Relaxed structures from a DFT study of a vacancy of Al in AlN (P63mc)

They can include metastable forms and reference structures, such as a clean host or a free molecule. Learned potentials proposed many of the starting structures, and made any amorphous part.

A periodic cell (Al149N150, charge -1, net moment 2 μB), relaxed in HSE06:
299
Lattice="15.5237 0 0 -7.7618 13.4439 0 0 0 14.9044" pbc="T T T"
Al -0.004 1.79 0.002
Al 3.098 1.8 0.003
Al 9.318 1.794 0.001
Al 12.418 1.789 0.001
Al -1.546 4.472 0.001
Al 1.555 4.471 0.003
Al 4.656 4.481 -0.001
Al 7.763 4.481 -0.001
Al 10.868 4.474 0.001
Al -3.079 7.122 0.019
Al 6.209 7.171 -0.001
Al 9.321 7.174 -0.001
Al -4.686 9.905 0.019
Al 4.66 9.861 0.001
Al 7.756 9.864 0.001
Al 3.097 12.543 -0.001
Al 6.206 12.549 0.001
Al -6.215 12.558 0.001
N -0.004 1.791 1.902
N 3.096 1.799 1.905
N 6.209 1.796 1.899
N 9.321 1.799 1.902
N 12.42 1.792 1.901
N -1.553 4.475 1.902
N 1.553 4.471 1.905
N 4.657 4.481 1.9
N 7.764 4.483 1.9
N 10.868 4.479 1.9
N 0.006 7.143 1.906
N -3.103 7.157 1.905
N 3.107 7.168 1.899
N 6.212 7.171 1.9
N 9.317 7.172 1.9
N -4.668 9.867 1.905
N 1.571 9.864 1.903
N 4.666 9.862 1.902
N 7.76 9.861 1.9
N 6.209 12.549 1.901
N -6.216 12.551 1.902
N -3.125 12.566 1.906
N 0.014 12.561 1.903
N 3.11 12.551 1.901
N -1.559 9.855 2.125
Al 0.038 8.939 2.44
Al -1.554 11.696 2.44
Al 1.55 0.899 2.487
Al 4.652 0.906 2.481
Al 7.766 0.901 2.476
Al 10.867 0.895 2.484
Al 13.97 0.896 2.487
Al 0.001 3.582 2.487
Al 3.105 3.586 2.488
Al 6.21 3.585 2.481
Al 9.315 3.585 2.486
Al 12.42 3.582 2.486
Al -1.543 6.267 2.49
Al 1.558 6.265 2.481
Al 4.657 6.274 2.481
Al 7.762 6.274 2.483
Al 10.864 6.267 2.487
Al -3.144 8.94 2.485
Al 3.111 8.964 2.476
Al 6.21 8.963 2.486
Al 9.306 8.964 2.487
Al -4.658 11.663 2.49
Al 1.552 11.652 2.477
Al 4.656 11.652 2.484
Al 7.759 11.654 2.486
N 1.55 0.897 4.386
N 4.655 0.903 4.382
N 7.763 0.902 4.379
N 10.867 0.897 4.384
N 13.97 0.896 4.386
N 0 3.583 4.386
N 3.106 3.586 4.387
N 6.21 3.588 4.382
N 9.314 3.587 4.385
N 12.418 3.584 4.385
N -1.554 6.269 4.387
N 1.557 6.269 4.382
N 4.66 6.273 4.382
N 7.762 6.274 4.383
N 10.865 6.271 4.384
N -3.117 8.956 4.385
N 0.007 8.956 4.366
N 3.11 8.961 4.379
N 6.211 8.962 4.385
N 9.311 8.962 4.384
N -4.662 11.652 4.387
N -1.554 11.661 4.366
N 1.555 11.653 4.38
N 4.658 11.652 4.384
N 7.76 11.651 4.385
Al -1.548 9.861 4.937
Al -0.001 1.792 4.971
Al 3.105 1.794 4.97
Al 6.21 1.794 4.965
Al 9.313 1.792 4.967
Al 12.417 1.791 4.971
Al -1.553 4.479 4.97
Al 1.553 4.481 4.97
Al 4.658 4.482 4.969
Al 7.761 4.482 4.969
Al 10.866 4.479 4.971
Al -3.105 7.165 4.971
Al 0.003 7.17 4.959
Al 3.106 7.17 4.965
Al 6.209 7.17 4.969
Al 9.313 7.17 4.97
Al -4.661 9.862 4.971
Al 1.554 9.859 4.954
Al 4.656 9.858 4.967
Al 7.76 9.86 4.971
Al -6.212 12.549 4.97
Al 0 12.549 4.954
Al 3.103 12.547 4.967
Al 6.207 12.547 4.971
Al -3.104 12.551 4.959
N -1.553 9.859 6.843
N -0.002 1.792 6.868
N 3.103 1.793 6.867
N 6.209 1.794 6.863
N 9.314 1.793 6.866
N 12.418 1.792 6.868
N -1.553 4.478 6.866
N 1.552 4.48 6.867
N 4.658 4.482 6.868
N 7.761 4.482 6.868
N 10.866 4.48 6.868
N -3.106 7.169 6.866
N 0 7.169 6.857
N 3.106 7.17 6.863
N 6.209 7.17 6.868
N 9.313 7.17 6.866
N -4.659 9.859 6.866
N 1.553 9.858 6.854
N 4.657 9.859 6.866
N 7.76 9.859 6.868
N -6.213 12.549 6.866
N -3.106 12.549 6.857
N -0.001 12.549 6.854
N 3.105 12.548 6.864
N 6.208 12.547 6.868
Al -1.549 6.274 7.448
Al -3.099 8.966 7.447
Al -0.002 8.964 7.441
Al -1.552 11.649 7.441
Al 1.549 11.65 7.446
Al -4.656 11.654 7.448
Al 1.552 0.897 7.454
Al 4.658 0.895 7.451
Al 7.76 0.893 7.451
Al 10.864 0.894 7.454
Al 13.97 0.896 7.455
Al 0 3.585 7.454
Al 3.104 3.585 7.455
Al 6.209 3.583 7.455
Al 9.313 3.583 7.455
Al 12.418 3.584 7.455
Al 1.551 6.276 7.451
Al 4.655 6.274 7.455
Al 7.761 6.273 7.456
Al 10.866 6.273 7.453
Al 3.101 8.963 7.451
Al 6.207 8.963 7.455
Al 9.313 8.962 7.453
Al 4.654 11.651 7.454
Al 7.761 11.652 7.455
N 4.657 0.896 9.346
N 7.76 0.894 9.346
N -1.551 6.271 9.341
N 1.552 6.274 9.346
N 10.864 6.272 9.348
N -3.102 8.964 9.344
N -0.002 8.963 9.334
N 3.102 8.962 9.346
N 9.312 8.962 9.348
N -4.659 11.654 9.341
N -1.553 11.65 9.334
N 1.55 11.65 9.34
N 1.551 0.897 9.35
N 10.865 0.895 9.35
N 13.97 0.896 9.352
N -0.001 3.584 9.35
N 3.104 3.585 9.351
N 6.209 3.584 9.353
N 9.313 3.584 9.352
N 12.418 3.584 9.351
N 4.655 6.274 9.353
N 7.761 6.274 9.353
N 6.207 8.962 9.352
N 4.655 11.651 9.35
N 7.76 11.651 9.351
Al 0 1.792 9.938
Al 3.107 1.791 9.939
Al 6.209 1.787 9.943
Al 9.309 1.788 9.94
Al 12.416 1.791 9.939
Al -1.552 4.483 9.938
Al 1.552 4.484 9.939
Al 4.656 4.481 9.941
Al 7.76 4.479 9.941
Al 10.866 4.48 9.939
Al -3.101 7.169 9.927
Al -0.001 7.176 9.94
Al 3.1 7.172 9.943
Al 6.207 7.17 9.941
Al 9.315 7.171 9.94
Al -4.656 9.863 9.927
Al -1.544 9.864 9.944
Al 1.544 9.858 9.943
Al 4.65 9.857 9.94
Al 7.76 9.859 9.939
Al -6.208 12.548 9.938
Al -3.1 12.544 9.94
Al -0.005 12.542 9.943
Al 3.097 12.544 9.939
Al 6.206 12.546 9.939
N -0.002 1.791 11.834
N 3.104 1.792 11.833
N 6.208 1.79 11.838
N 9.312 1.791 11.835
N 12.417 1.791 11.835
N -1.554 4.477 11.833
N 1.551 4.481 11.833
N 4.657 4.481 11.837
N 7.761 4.482 11.837
N 10.866 4.481 11.835
N -3.102 7.164 11.819
N -0.006 7.165 11.823
N 3.101 7.171 11.838
N 6.209 7.17 11.837
N 9.316 7.171 11.838
N -4.661 9.864 11.819
N -1.548 9.862 11.83
N 1.549 9.861 11.826
N 4.655 9.858 11.835
N 7.761 9.859 11.835
N -6.214 12.549 11.833
N -3.112 12.545 11.823
N 0 12.544 11.826
N 3.103 12.547 11.834
N 6.207 12.547 11.835
Al 1.553 0.897 12.421
Al 4.657 0.885 12.433
Al 7.758 0.881 12.434
Al 10.862 0.892 12.423
Al 13.969 0.895 12.421
Al 0.001 3.585 12.421
Al 3.103 3.584 12.423
Al 6.208 3.58 12.426
Al 9.313 3.581 12.422
Al 12.419 3.584 12.421
Al -1.546 6.276 12.419
Al 1.542 6.28 12.433
Al 4.652 6.275 12.426
Al 7.762 6.274 12.424
Al 10.874 6.276 12.42
Al -3.087 8.973 12.378
Al 3.089 8.967 12.434
Al 6.205 8.964 12.422
Al 9.32 8.968 12.42
Al 1.542 11.645 12.427
Al 4.651 11.65 12.423
Al -4.652 11.656 12.419
Al 7.761 11.653 12.421
Al -0.012 8.966 12.495
Al -1.556 11.64 12.495
N -3.313 8.843 14.245
N 1.544 0.902 14.32
N 4.632 0.927 14.325
N 7.78 0.917 14.326
N 10.871 0.897 14.321
N 13.97 0.896 14.32
N 0.001 3.576 14.32
N 3.104 3.585 14.32
N 6.211 3.588 14.322
N 9.318 3.589 14.32
N 12.42 3.58 14.321
N 1.567 6.237 14.325
N -1.545 6.251 14.318
N 4.66 6.274 14.322
N 7.766 6.277 14.322
N 10.869 6.265 14.32
N 0.124 8.868 14.307
N 3.132 8.968 14.326
N 6.215 8.964 14.32
N 9.307 8.969 14.32
N -4.673 11.669 14.318
N 1.558 11.655 14.321
N 4.66 11.655 14.321
N 7.758 11.655 14.321
N -1.572 11.807 14.307
Al 6.209 1.782 14.898
Al 0.012 7.178 14.898
Al 3.095 7.175 14.898
Al 1.522 9.847 14.895
Al -0.026 12.528 14.895
Al -3.092 12.554 14.898

A periodic cell (Al149N150, charge -2, net moment 1 μB), relaxed in HSE06:
299
Lattice="15.5237 0 0 -7.7618 13.4439 0 0 0 14.9044" pbc="T T T"
Al 0.004 1.788 0.006
Al 3.104 1.787 0.007
Al 6.205 1.79 0.005
Al 9.313 1.793 0.004
Al 12.421 1.791 0.005
Al -1.553 4.481 0.005
Al 1.553 4.479 0.007
Al 4.657 4.481 0.007
Al 7.761 4.486 0.005
Al 10.865 4.484 0.003
Al -0.002 7.171 0.006
Al 3.106 7.17 0.007
Al 6.214 7.173 0.007
Al 1.552 9.859 0.005
Al 4.663 9.857 0.006
Al -0.004 12.547 0.003
Al 3.107 12.546 0.005
Al 6.216 12.544 0.003
N 0 1.793 1.899
N 3.104 1.789 1.902
N 6.209 1.793 1.898
N 9.315 1.792 1.9
N 12.419 1.792 1.901
N -1.554 4.482 1.901
N 1.552 4.482 1.903
N 4.656 4.482 1.903
N 7.761 4.481 1.898
N 10.867 4.478 1.898
N -3.109 7.166 1.873
N -0.004 7.172 1.904
N 3.103 7.17 1.903
N 6.211 7.172 1.902
N 9.319 7.161 1.868
N -4.666 9.864 1.872
N -1.552 9.864 1.873
N 1.551 9.859 1.901
N 4.657 9.858 1.899
N 7.757 9.866 1.869
N -6.218 12.547 1.869
N -3.095 12.548 1.868
N 0.003 12.549 1.898
N 3.105 12.547 1.901
N 6.207 12.549 1.897
Al -3.131 8.977 2.432
Al 1.555 0.875 2.5
Al 4.654 0.878 2.498
Al 7.758 0.897 2.488
Al 10.867 0.896 2.488
Al 13.975 0.892 2.489
Al -0.001 3.581 2.49
Al 3.105 3.578 2.493
Al 6.211 3.584 2.49
Al 9.312 3.588 2.488
Al 12.416 3.586 2.489
Al -1.565 6.28 2.485
Al 1.549 6.275 2.491
Al 4.663 6.277 2.493
Al 7.775 6.285 2.498
Al 10.858 6.283 2.48
Al -0.013 8.97 2.485
Al 3.107 8.965 2.49
Al 6.229 8.97 2.5
Al 9.317 8.966 2.539
Al -4.659 11.647 2.539
Al 4.662 11.65 2.489
Al 7.774 11.644 2.485
Al -1.565 11.654 2.48
Al 1.55 11.653 2.489
N -2.89 8.838 4.294
N 9.164 8.857 4.328
N -4.642 11.834 4.328
N 1.529 0.921 4.39
N 4.684 0.929 4.389
N 7.769 0.901 4.386
N 10.866 0.896 4.385
N 13.964 0.898 4.386
N -0.007 3.591 4.386
N 3.102 3.588 4.388
N 6.209 3.585 4.386
N 9.313 3.576 4.386
N 12.415 3.581 4.387
N 7.746 6.234 4.389
N -1.558 6.267 4.385
N 1.546 6.277 4.388
N 4.653 6.274 4.388
N 10.859 6.256 4.378
N 0.003 8.971 4.385
N 3.095 8.965 4.386
N 6.176 8.97 4.39
N -1.541 11.667 4.378
N 1.554 11.656 4.387
N 4.652 11.656 4.386
N 7.755 11.655 4.377
Al -0.004 1.793 4.972
Al 3.104 1.776 4.962
Al 6.214 1.799 4.975
Al 9.316 1.791 4.973
Al 12.419 1.79 4.972
Al -1.556 4.478 4.972
Al 1.55 4.48 4.97
Al 4.658 4.48 4.969
Al 7.758 4.474 4.975
Al 10.858 4.479 4.972
Al -3.135 7.131 4.999
Al -0.012 7.176 4.971
Al 3.104 7.172 4.97
Al 6.223 7.179 4.962
Al 9.301 7.196 4.963
Al 7.803 9.842 4.958
Al -1.534 9.904 4.999
Al 1.553 9.863 4.972
Al 4.654 9.861 4.972
Al -6.175 12.519 4.958
Al -3.134 12.546 4.963
Al 3.107 12.549 4.972
Al 6.222 12.54 4.968
Al -0.003 12.555 4.972
N -0.006 1.798 6.872
N 3.105 1.796 6.868
N 6.216 1.798 6.875
N 9.317 1.791 6.872
N 12.417 1.792 6.871
N -1.553 4.479 6.871
N 1.55 4.483 6.87
N 4.656 4.481 6.87
N 7.76 4.472 6.875
N 10.866 4.477 6.873
N 9.309 7.15 6.873
N -3.103 7.157 6.879
N -0.002 7.171 6.871
N 3.102 7.171 6.87
N 6.206 7.168 6.868
N -1.541 9.863 6.879
N 1.554 9.86 6.871
N 4.649 9.861 6.872
N 7.751 9.86 6.87
N 0.003 12.549 6.873
N 3.104 12.549 6.871
N 6.207 12.549 6.87
N -6.216 12.555 6.87
N -3.09 12.562 6.873
N -4.64 9.849 7.202
Al 1.552 0.888 7.443
Al 4.658 0.894 7.448
Al 3.104 3.582 7.45
Al 4.659 6.275 7.45
Al 7.764 6.274 7.448
Al 6.216 8.966 7.443
Al 9.333 8.969 7.424
Al -4.653 11.632 7.424
Al 7.774 11.644 7.442
Al 7.761 0.896 7.456
Al 10.867 0.896 7.456
Al 13.973 0.893 7.452
Al -0.001 3.584 7.455
Al 6.209 3.585 7.457
Al 9.313 3.585 7.456
Al 12.417 3.585 7.455
Al -1.555 6.272 7.46
Al 1.551 6.274 7.453
Al 10.857 6.28 7.459
Al -3.112 8.966 7.473
Al 0 8.965 7.46
Al 3.105 8.964 7.455
Al -1.563 11.656 7.459
Al 1.551 11.652 7.455
Al 4.661 11.651 7.452
N 1.547 0.91 9.348
N 6.194 8.96 9.348
N 7.758 11.653 9.35
N 4.663 0.911 9.351
N 7.764 0.898 9.355
N 10.867 0.896 9.355
N 13.969 0.898 9.353
N 0 3.586 9.354
N 3.104 3.589 9.351
N 6.207 3.586 9.356
N 9.314 3.581 9.355
N 12.42 3.582 9.355
N -1.544 6.261 9.357
N 1.553 6.273 9.353
N 4.653 6.272 9.351
N 7.752 6.261 9.351
N 10.868 6.268 9.359
N -3.046 8.928 9.389
N 9.265 8.932 9.367
N 0.015 8.961 9.357
N 3.103 8.961 9.354
N -4.656 11.709 9.367
N -1.547 11.652 9.359
N 1.555 11.652 9.355
N 4.654 11.652 9.353
Al -4.658 9.859 9.77
Al 0 1.793 9.935
Al 3.104 1.792 9.931
Al 6.209 1.795 9.937
Al 9.315 1.792 9.94
Al 12.42 1.791 9.939
Al -1.551 4.477 9.941
Al 1.553 4.481 9.938
Al 4.656 4.482 9.937
Al 7.759 4.48 9.937
Al 10.866 4.481 9.938
Al -3.098 7.162 9.947
Al 0 7.169 9.939
Al 3.105 7.17 9.938
Al 6.209 7.171 9.93
Al 9.305 7.167 9.933
Al -1.542 9.856 9.947
Al 1.557 9.859 9.941
Al 4.657 9.858 9.935
Al 7.756 9.854 9.927
Al 0 12.548 9.938
Al 3.106 12.547 9.939
Al 6.213 12.545 9.932
Al -6.209 12.555 9.927
Al -3.108 12.557 9.933
N -0.002 1.795 11.834
N 3.104 1.796 11.831
N 6.212 1.795 11.836
N 9.315 1.791 11.838
N 12.418 1.792 11.838
N -1.551 4.477 11.839
N 1.552 4.481 11.838
N 4.656 4.482 11.837
N 7.761 4.478 11.836
N 10.867 4.473 11.835
N -3.102 7.157 11.843
N 0.002 7.168 11.837
N 3.104 7.169 11.838
N 6.206 7.168 11.831
N 9.312 7.157 11.832
N -4.657 9.858 11.763
N -1.54 9.863 11.843
N 1.556 9.859 11.839
N 4.654 9.859 11.834
N 7.75 9.862 11.828
N 3.105 12.548 11.838
N -6.219 12.555 11.828
N -3.095 12.556 11.832
N 0.007 12.551 11.835
N 6.204 12.551 11.831
Al 1.553 0.894 12.418
Al 4.656 0.896 12.419
Al 7.761 0.897 12.423
Al 10.867 0.896 12.424
Al 13.973 0.894 12.422
Al 0 3.583 12.425
Al 3.105 3.582 12.424
Al 6.209 3.585 12.424
Al 9.313 3.585 12.423
Al 12.418 3.584 12.424
Al -1.552 6.272 12.424
Al 1.553 6.273 12.425
Al 4.659 6.274 12.424
Al 7.761 6.275 12.419
Al 10.863 6.271 12.415
Al -3.12 8.971 12.381
Al 0.001 8.962 12.424
Al 3.107 8.963 12.425
Al 6.211 8.963 12.418
Al 9.325 8.97 12.375
Al -4.659 11.637 12.375
Al -1.552 11.655 12.415
Al 1.553 11.652 12.424
Al 4.659 11.651 12.422
Al 7.761 11.651 12.41
N 1.553 0.9 14.311
N 4.656 0.901 14.312
N 7.762 0.897 14.32
N 10.867 0.896 14.322
N 13.971 0.896 14.319
N 0 3.584 14.322
N 3.104 3.585 14.322
N 6.209 3.585 14.321
N 9.313 3.584 14.32
N 12.419 3.584 14.321
N -1.548 6.271 14.318
N 1.553 6.273 14.324
N 4.657 6.274 14.322
N 7.757 6.272 14.312
N 10.865 6.267 14.306
N -3.109 8.965 14.293
N 0.004 8.96 14.318
N 3.105 8.962 14.322
N 6.206 8.96 14.311
N 9.314 8.963 14.28
N -4.658 11.651 14.28
N -1.547 11.655 14.306
N 1.553 11.652 14.321
N 4.657 11.651 14.319
N 7.758 11.653 14.301
Al -3.111 7.173 14.885
Al 9.315 7.179 14.893
Al -4.668 9.865 14.891
Al -1.558 9.862 14.885
Al 7.769 9.858 14.894
Al -6.206 12.541 14.894
Al -3.112 12.542 14.893

A periodic cell (Al149N150, charge -3), relaxed in HSE06:
299
Lattice="15.5237 0 0 -7.7618 13.4439 0 0 0 14.9044" pbc="T T T"
Al -0.009 1.788 0.001
Al 3.104 1.795 0.005
Al 6.217 1.788 0.001
Al -1.547 4.484 0.006
Al 1.554 4.48 0.005
Al 4.654 4.48 0.005
Al 7.755 4.484 0.006
Al -3.103 7.169 0.001
Al 0 7.164 0.006
Al 3.104 7.18 0.001
Al 6.208 7.164 0.006
Al 9.311 7.169 0.001
Al -4.658 9.862 0.001
Al -6.205 12.552 0.006
Al -3.111 12.552 0.006
N 0.005 1.796 1.904
N 3.104 1.796 1.905
N 6.203 1.796 1.904
N 9.299 1.806 1.902
N 12.433 1.806 1.902
N -1.545 4.487 1.907
N 1.554 4.48 1.905
N 4.654 4.48 1.905
N 7.753 4.487 1.907
N 10.866 4.484 1.901
N -3.105 7.17 1.903
N -0.002 7.16 1.907
N 3.104 7.164 1.904
N 6.209 7.16 1.907
N 9.313 7.17 1.903
N 1.547 9.84 1.902
N 4.661 9.84 1.902
N -4.658 9.86 1.903
N -1.555 9.858 1.901
N 7.763 9.858 1.901
N -6.201 12.552 1.907
N -3.115 12.552 1.907
N -0.02 12.554 1.902
N 6.228 12.554 1.902
N 3.104 12.548 2.359
Al 1.55 0.897 2.486
Al 4.658 0.897 2.486
Al 7.771 0.891 2.477
Al 10.866 0.896 2.462
Al 13.961 0.891 2.477
Al -0.001 3.583 2.486
Al 3.104 3.585 2.488
Al 6.209 3.583 2.486
Al 9.311 3.58 2.477
Al 12.421 3.58 2.477
Al -1.552 6.273 2.488
Al 1.553 6.275 2.486
Al 4.655 6.275 2.486
Al 7.76 6.273 2.488
Al 10.866 6.27 2.481
Al -3.102 8.965 2.481
Al 0.005 8.963 2.477
Al 3.104 8.974 2.477
Al 6.203 8.963 2.477
Al 9.31 8.965 2.481
Al -4.658 11.653 2.488
Al -1.55 11.656 2.477
Al 1.552 11.652 2.462
Al 4.656 11.652 2.462
Al 7.758 11.656 2.477
N 1.555 0.898 4.387
N 4.653 0.898 4.387
N 7.755 0.9 4.384
N 13.976 0.9 4.384
N 10.866 0.982 4.402
N 0.003 3.588 4.387
N 3.104 3.585 4.389
N 6.205 3.588 4.387
N 9.305 3.604 4.382
N 12.426 3.604 4.382
N -1.555 6.275 4.388
N 1.551 6.27 4.387
N 4.657 6.27 4.387
N 7.763 6.275 4.388
N 10.866 6.278 4.384
N -0.013 8.946 4.382
N 6.221 8.946 4.382
N -3.109 8.961 4.384
N 3.104 8.956 4.384
N 9.317 8.961 4.384
N -4.658 11.65 4.388
N -1.574 11.649 4.382
N 1.478 11.609 4.402
N 4.73 11.609 4.402
N 7.781 11.649 4.382
Al 3.104 12.548 4.7
Al -0.003 1.791 4.966
Al 3.104 1.793 4.972
Al 6.211 1.791 4.966
Al 9.313 1.804 4.964
Al 12.419 1.804 4.964
Al -1.552 4.484 4.969
Al 1.551 4.482 4.972
Al 4.656 4.482 4.972
Al 7.76 4.484 4.969
Al 10.866 4.48 4.962
Al -3.106 7.171 4.969
Al -0.003 7.168 4.969
Al 3.104 7.173 4.966
Al 6.211 7.168 4.969
Al 9.314 7.171 4.969
Al -4.658 9.858 4.969
Al -1.552 9.86 4.962
Al 1.542 9.853 4.964
Al 4.666 9.853 4.964
Al 7.76 9.86 4.962
Al -6.208 12.547 4.969
Al -3.108 12.547 4.969
Al -0.011 12.543 4.964
Al 6.219 12.543 4.964
N 3.104 12.548 6.765
N 0.006 1.797 6.864
N 3.104 1.794 6.87
N 6.202 1.797 6.864
N 9.302 1.803 6.862
N 12.43 1.803 6.862
N -1.551 4.485 6.868
N 1.552 4.481 6.87
N 4.655 4.481 6.87
N 7.758 4.485 6.868
N 10.866 4.485 6.863
N -3.106 7.171 6.87
N -0.002 7.167 6.868
N 3.104 7.162 6.864
N 6.21 7.167 6.868
N 9.314 7.171 6.87
N 1.549 9.844 6.862
N 4.659 9.844 6.862
N -4.658 9.858 6.87
N -1.556 9.857 6.863
N 7.764 9.857 6.863
N -6.206 12.549 6.868
N -3.11 12.549 6.868
N -0.015 12.553 6.862
N 6.223 12.553 6.862
Al 7.761 0.896 7.445
Al 10.866 0.872 7.395
Al 13.97 0.896 7.444
Al 3.104 8.963 7.444
Al 1.573 11.664 7.394
Al 4.635 11.664 7.394
Al 1.55 0.896 7.455
Al 4.658 0.896 7.455
Al -0.002 3.584 7.455
Al 3.104 3.585 7.458
Al 6.21 3.584 7.455
Al 9.315 3.583 7.452
Al 12.417 3.583 7.452
Al -1.553 6.274 7.458
Al 1.552 6.276 7.455
Al 4.656 6.276 7.455
Al 7.761 6.274 7.458
Al 10.866 6.271 7.457
Al -3.103 8.964 7.457
Al 0.001 8.965 7.452
Al 6.207 8.965 7.452
Al 9.311 8.964 7.457
Al -4.658 11.652 7.458
Al -1.55 11.652 7.452
Al 7.758 11.652 7.452
N 7.756 0.899 9.333
N 10.866 0.892 9.305
N 13.975 0.899 9.333
N 9.314 3.589 9.345
N 12.417 3.589 9.345
N -0.005 8.962 9.345
N 3.104 8.957 9.333
N 6.213 8.962 9.345
N -1.556 11.649 9.345
N 7.764 11.649 9.345
N 1.555 11.654 9.305
N 4.653 11.654 9.305
N 1.552 0.897 9.351
N 4.656 0.897 9.351
N 0 3.586 9.351
N 3.104 3.585 9.354
N 6.208 3.586 9.351
N -1.553 6.274 9.354
N 1.551 6.273 9.351
N 4.657 6.273 9.351
N 7.761 6.274 9.354
N 10.866 6.274 9.355
N -3.105 8.963 9.355
N 9.313 8.963 9.355
N -4.658 11.651 9.354
Al -0.008 1.789 9.941
Al 3.104 1.79 9.943
Al 6.216 1.789 9.941
Al 9.322 1.782 9.925
Al 12.41 1.782 9.925
Al -1.558 4.477 9.944
Al 1.549 4.483 9.943
Al 4.658 4.483 9.943
Al 7.766 4.477 9.944
Al 10.866 4.474 9.947
Al -3.105 7.17 9.945
Al 0 7.176 9.944
Al 3.104 7.178 9.941
Al 6.207 7.176 9.944
Al 9.313 7.17 9.945
Al -4.658 9.86 9.945
Al -1.547 9.863 9.947
Al 1.557 9.872 9.925
Al 4.651 9.872 9.925
Al 7.755 9.863 9.947
Al -6.216 12.546 9.944
Al -3.1 12.546 9.944
Al 0.013 12.546 9.925
Al 3.104 12.548 9.934
Al 6.195 12.546 9.925
N 0.003 1.795 11.834
N 3.104 1.793 11.837
N 6.205 1.795 11.834
N 9.304 1.792 11.803
N 12.427 1.792 11.803
N -1.554 4.481 11.836
N 1.552 4.482 11.837
N 4.656 4.482 11.837
N 7.761 4.481 11.836
N 10.866 4.478 11.841
N -3.106 7.171 11.841
N -0.001 7.171 11.836
N 3.104 7.166 11.834
N 6.209 7.171 11.836
N 9.314 7.171 11.841
N -4.658 9.859 11.841
N -1.55 9.861 11.841
N 1.557 9.851 11.803
N 4.651 9.851 11.803
N 7.758 9.861 11.841
N -6.211 12.548 11.836
N -3.105 12.548 11.836
N 3.104 12.548 11.81
N -0.005 12.556 11.803
N 6.212 12.556 11.803
Al 1.547 0.895 12.426
Al 4.661 0.895 12.426
Al 7.775 0.888 12.42
Al 13.957 0.888 12.42
Al -0.005 3.582 12.426
Al 3.104 3.585 12.425
Al 6.213 3.582 12.426
Al 9.317 3.561 12.438
Al 12.415 3.561 12.438
Al -1.55 6.272 12.429
Al 1.552 6.279 12.426
Al 4.656 6.279 12.426
Al 7.758 6.272 12.429
Al 10.866 6.266 12.432
Al -3.099 8.967 12.432
Al 0.019 8.978 12.438
Al 3.104 8.979 12.42
Al 6.189 8.978 12.438
Al 9.307 8.967 12.432
Al -4.658 11.655 12.429
Al -1.53 11.661 12.438
Al 7.738 11.661 12.438
Al 10.866 0.879 12.483
Al 1.566 11.66 12.483
Al 4.641 11.66 12.483
N 1.558 0.903 14.324
N 4.65 0.903 14.324
N 7.747 0.905 14.314
N 13.985 0.905 14.314
N 10.866 1.108 14.264
N 0.009 3.588 14.324
N 3.104 3.585 14.322
N 6.199 3.588 14.324
N 9.284 3.617 14.327
N 12.448 3.617 14.327
N -1.551 6.273 14.324
N 1.554 6.265 14.324
N 4.654 6.265 14.324
N 7.758 6.272 14.324
N 10.866 6.275 14.327
N -0.014 8.921 14.327
N 3.104 8.946 14.314
N 6.222 8.921 14.327
N -3.106 8.963 14.327
N 9.314 8.962 14.326
N 1.368 11.546 14.264
N 4.84 11.546 14.264
N -4.658 11.655 14.324
N -1.596 11.661 14.327
N 7.804 11.661 14.327
Al 9.34 1.775 14.893
Al 12.392 1.775 14.893
Al 10.866 4.46 14.897
Al -1.535 9.87 14.897
Al 1.554 9.891 14.893
Al 4.654 9.891 14.893
Al 7.742 9.87 14.897
Al 0.028 12.534 14.893
Al 6.18 12.534 14.893
